Relaxed surfaces of SnTi3O8 (Cmmm)

Miller indices refer to the conventional cell with roughly a = 6.6 Å, b = 6.6 Å, c = 6.0 Å. A slab's termination, or an adsorbate's site, needn't be the most stable one. Unless it was free, the lattice is the bulk crystal's, which may come from another functional.

A (100) slab (32 O, 4 Sn and 12 Ti atoms), relaxed in r2SCAN:
48
Lattice="6.0392 0 0 0 6.5596 0 0 0 27.0946" pbc="T T F"
O 0 0 7.235
O 3.02 0 7.291
Ti 1.49 0 8.295
Ti 4.55 0 8.295
O 1.57 2.027 8.414
O 4.469 2.027 8.414
O 1.57 4.533 8.414
O 4.469 4.533 8.414
Sn 0 3.28 8.751
Ti 3.02 3.28 8.824
O 0 0 9.715
O 3.02 0 9.824
O 3.02 3.28 10.596
O 0 3.28 10.728
Ti 3.02 0 11.602
Sn 0 0 11.728
O 1.577 1.319 11.873
O 4.462 1.319 11.873
O 1.577 5.241 11.873
O 4.462 5.241 11.873
Ti 1.518 3.28 12.054
Ti 4.522 3.28 12.054
O 0 3.28 13.224
O 3.02 3.28 13.156
O 0 0 13.871
O 3.02 0 13.938
Ti 1.518 0 15.041
Ti 4.522 0 15.041
O 1.577 1.961 15.221
O 4.462 1.961 15.221
O 1.577 4.598 15.221
O 4.462 4.598 15.221
Sn 0 3.28 15.367
Ti 3.02 3.28 15.493
O 0 0 16.367
O 3.02 0 16.498
O 3.02 3.28 17.271
O 0 3.28 17.379
Sn 0 0 18.343
Ti 3.02 0 18.271
O 1.57 1.253 18.681
O 4.469 1.253 18.681
O 1.57 5.306 18.681
O 4.469 5.306 18.681
Ti 1.49 3.28 18.799
Ti 4.55 3.28 18.799
O 3.02 3.28 19.803
O 0 3.28 19.86

A (010) slab (32 O, 4 Sn and 12 Ti atoms), relaxed in r2SCAN:
48
Lattice="6.0392 0 0 0 6.5607 0 0 0 27.1604" pbc="T T F"
O 1.585 0 7.214
O 4.454 0 7.214
Ti 3.02 0 8.245
Sn 0 0 8.428
O 0 2.082 8.499
O 3.02 2.055 8.505
O 0 4.478 8.499
O 3.02 4.505 8.505
Ti 1.54 3.28 8.829
Ti 4.5 3.28 8.829
O 1.527 0 9.876
O 4.513 0 9.876
O 1.544 3.28 10.618
O 4.495 3.28 10.618
Ti 1.538 0 11.688
Ti 4.502 0 11.688
O 0 1.242 11.904
O 3.02 1.289 11.869
O 0 5.319 11.904
O 3.02 5.272 11.869
Sn 0 3.28 12.019
Ti 3.02 3.28 12.147
O 1.59 3.28 13.275
O 4.449 3.28 13.275
O 1.59 0 13.886
O 4.449 0 13.886
Ti 3.02 0 15.014
Sn 0 0 15.141
O 0 2.038 15.256
O 3.02 1.992 15.292
O 0 4.522 15.256
O 3.02 4.569 15.292
Ti 1.538 3.28 15.472
Ti 4.502 3.28 15.472
O 1.544 0 16.543
O 4.495 0 16.543
O 1.527 3.28 17.284
O 4.513 3.28 17.284
Ti 1.54 0 18.331
Ti 4.5 0 18.331
O 0 1.198 18.661
O 3.02 1.225 18.655
Sn 0 3.28 18.732
O 3.02 5.336 18.655
O 0 5.363 18.661
Ti 3.02 3.28 18.916
O 1.585 3.28 19.947
O 4.454 3.28 19.947
